Relaxed structures: Im-3m Na(110) on P6/mmm YbSi2(11-21)

8 cells of Na(110) on 3 of YbSi2(11-21), with [1-10] along [2-1-1-3]; the film is strained by +1.3% and −3.9% in the plane and +0.9% along its normal. The learned potential PET-MAD placed the film on the substrate, for up to three pairs of terminations. DFT then relaxed up to 6 Å on each side of the interface, with the rest of the substrate held and the rest of the film rigid, and the same atoms of each slab alone.

The interface (Na32Si42Yb21), relaxed in r2SCAN+rVV10:
95
Lattice="5.7908 0 0 -0.8277 16.6483 0 0 0 35.84" pbc="T T F"
Yb 1.028 0.768 6.526
Yb 2.683 6.317 6.526
Yb 4.337 11.867 6.526
Si 3.922 0.095 7.127
Si 1.206 3.732 7.121
Si -0.215 5.644 7.127
Si 2.86 9.281 7.121
Si 1.439 11.194 7.127
Si 4.514 14.83 7.121
Yb 4.133 3.08 8.113
Yb -0.003 8.629 8.113
Yb 1.651 14.178 8.113
Si 2.663 0.529 9.067
Si 1.275 2.4 9.066
Si 4.318 6.078 9.067
Si 2.929 7.95 9.066
Si 0.181 11.628 9.067
Si 4.583 13.499 9.066
Yb 1.359 5.328 9.951
Yb 3.013 10.878 9.951
Yb 4.667 16.427 9.951
Si 5.641 2.76 10.861
Si 4.26 4.616 10.865
Si 1.505 8.309 10.861
Si 0.123 10.165 10.865
Si 3.159 13.859 10.861
Si 1.778 15.715 10.865
Yb 2.758 2.055 11.786
Yb 4.412 7.605 11.786
Yb 0.276 13.154 11.786
Si 5.653 1.336 12.688
Si 2.895 5.036 12.688
Si 1.517 6.885 12.688
Si 4.55 10.585 12.688
Si 3.171 12.435 12.688
Si 0.413 16.135 12.688
Yb -0.037 4.286 13.54
Yb 1.617 9.838 13.535
Yb 3.258 15.386 13.542
Si 4.491 9.111 14.447
Si 1.716 12.796 14.437
Si 4.226 1.704 14.459
Si 2.845 3.558 14.453
Si 0.099 7.263 14.452
Si 0.347 14.666 14.461
Yb 4.617 12.097 15.337
Yb 1.325 0.993 15.367
Yb 3.003 6.553 15.366
Si 0.058 5.805 16.248
Si 4.195 0.273 16.28
Si 1.48 3.957 16.275
Si 3.125 9.51 16.275
Si 1.715 11.387 16.28
Si 4.724 15.026 16.267
Yb 4.34 3.227 17.042
Yb 0.227 8.79 16.983
Yb 1.798 14.318 17.018
Si 0.198 11.651 18.038
Si 2.803 0.595 18.113
Si 1.4 2.562 18.136
Si 4.639 13.618 18.127
Si 4.622 6.255 18.174
Si 3.119 8.13 18.154
Na 0.01 0.028 18.944
Na 1.845 5.597 18.881
Na 3.076 11.067 19.046
Na -0.261 8.501 20.319
Na 2.619 14.987 20.418
Na 5.298 4.263 20.461
Na 2.696 2.002 20.763
Na -0.025 12.651 20.796
Na 2.717 8.573 22.822
Na 2.839 4.492 23.343
Na -0.433 14.954 23.329
Na 0.072 2.276 23.396
Na 2.638 12.66 23.353
Na -0.087 6.505 23.481
Na 3.175 0.174 23.635
Na -0.234 10.518 23.578
Na 0.253 0.224 26.444
Na 3.045 2.305 26.444
Na 0.046 4.386 26.444
Na 2.838 6.467 26.444
Na -0.161 8.548 26.444
Na 2.631 10.629 26.444
Na -0.368 12.71 26.444
Na 2.424 14.791 26.444
Na 3.148 0.228 29.426
Na 0.149 2.309 29.426
Na 2.941 4.39 29.426
Na -0.057 6.471 29.426
Na 2.735 8.552 29.426
Na -0.264 10.633 29.426
Na 2.528 12.714 29.426
Na -0.471 14.795 29.426

The strained slab of Im-3m Na(110) alone (Na32), relaxed in r2SCAN+rVV10:
32
Lattice="5.7908 0 0 -0.8277 16.6483 0 0 0 22.4" pbc="T T F"
Na 0.277 0.228 6.771
Na 3.075 2.301 6.793
Na 0.07 4.387 6.766
Na 2.865 6.468 6.783
Na -0.134 8.549 6.781
Na 2.664 10.633 6.782
Na -0.341 12.715 6.775
Na 2.454 14.789 6.776
Na 3.147 0.221 9.709
Na 0.137 2.307 9.696
Na 2.929 4.38 9.704
Na -0.066 6.461 9.698
Na 2.723 8.553 9.702
Na -0.259 10.63 9.7
Na 2.528 12.715 9.703
Na -0.467 14.8 9.691
Na 0.253 0.231 12.652
Na 3.045 2.312 12.652
Na 0.046 4.393 12.652
Na 2.838 6.474 12.652
Na -0.161 8.555 12.652
Na 2.631 10.636 12.652
Na -0.367 12.717 12.652
Na 2.425 14.798 12.652
Na 3.149 0.234 15.634
Na 0.15 2.316 15.634
Na 2.942 4.397 15.634
Na -0.057 6.478 15.634
Na 2.735 8.559 15.634
Na -0.264 10.64 15.634
Na 2.528 12.721 15.634
Na -0.471 14.802 15.634

The interface (Na32Si42Yb21), relaxed in r2SCAN+rVV10:
95
Lattice="5.7908 0 0 -0.8277 16.6483 0 0 0 36" pbc="T T F"
Si 4.074 0.158 6.565
Si 1.314 3.873 6.569
Si -0.062 5.708 6.565
Si 2.969 9.422 6.569
Si 1.592 11.257 6.565
Si 4.623 14.971 6.569
Yb 4.119 3.072 7.261
Yb -0.018 8.621 7.261
Yb 1.637 14.17 7.261
Si 2.587 0.467 8.313
Si 1.181 2.35 8.308
Si 4.241 6.016 8.313
Si 2.836 7.899 8.308
Si 0.105 11.566 8.313
Si 4.49 13.448 8.308
Yb 1.346 5.322 9.341
Yb 3 10.872 9.341
Yb 4.654 16.421 9.341
Si 5.652 2.759 10.188
Si 4.256 4.627 10.189
Si 1.515 8.308 10.188
Si 0.119 10.176 10.189
Si 3.17 13.857 10.188
Si 1.774 15.726 10.189
Yb 2.743 2.046 11.113
Yb 4.397 7.595 11.113
Yb 0.26 13.144 11.113
Si 5.653 1.336 12.023
Si 2.895 5.036 12.023
Si 1.517 6.885 12.023
Si 4.55 10.585 12.023
Si 3.171 12.435 12.023
Si 0.413 16.135 12.023
Yb 0 4.316 12.924
Yb 1.654 9.866 12.924
Yb 3.309 15.415 12.924
Si 4.233 1.728 13.791
Si 2.87 3.588 13.82
Si 0.076 7.254 13.786
Si 4.505 9.123 13.805
Si 1.722 12.8 13.771
Si 0.395 14.686 13.812
Yb 1.36 0.998 14.71
Yb 2.986 6.551 14.719
Yb 4.647 12.085 14.703
Si 4.236 0.266 15.583
Si 1.429 3.923 15.609
Si 0.03 5.813 15.605
Si 3.072 9.453 15.612
Si 1.725 11.368 15.591
Si 4.717 14.975 15.587
Yb 0.202 8.799 16.323
Yb 4.358 3.236 16.442
Yb 1.858 14.326 16.354
Si 2.909 0.551 17.505
Si 0.379 11.685 17.499
Si 1.501 2.573 17.562
Si 4.533 6.216 17.569
Si 3.053 8.174 17.638
Si 4.79 13.698 17.599
Yb 0.066 0.006 17.973
Yb 1.635 5.567 18.019
Yb 3.298 11.125 18.022
Na -0.109 8.361 19.583
Na 2.727 14.389 19.779
Na 3.441 1.402 20.336
Na 0.669 3.014 20.443
Na 4.041 5.405 20.508
Na 0.215 11.997 20.462
Na 2.79 8.896 20.804
Na -0.117 15.654 21.244
Na 0.922 5.714 22.911
Na 3.234 11.889 22.904
Na 0.457 9.716 23.441
Na 3.788 3.483 23.511
Na 2.982 15.921 23.475
Na 0.9 1.454 23.635
Na 3.691 7.501 23.755
Na 0.294 13.667 23.842
Na 3.824 1.331 26.552
Na 0.825 3.412 26.552
Na 3.617 5.493 26.552
Na 0.618 7.574 26.552
Na 3.41 9.655 26.552
Na 0.411 11.736 26.552
Na 3.203 13.817 26.552
Na 0.204 15.898 26.552
Na 0.928 1.335 29.534
Na 3.72 3.416 29.534
Na 0.722 5.497 29.534
Na 3.514 7.578 29.534
Na 0.515 9.659 29.534
Na 3.307 11.74 29.534
Na 0.308 13.821 29.534
Na 3.1 15.902 29.534
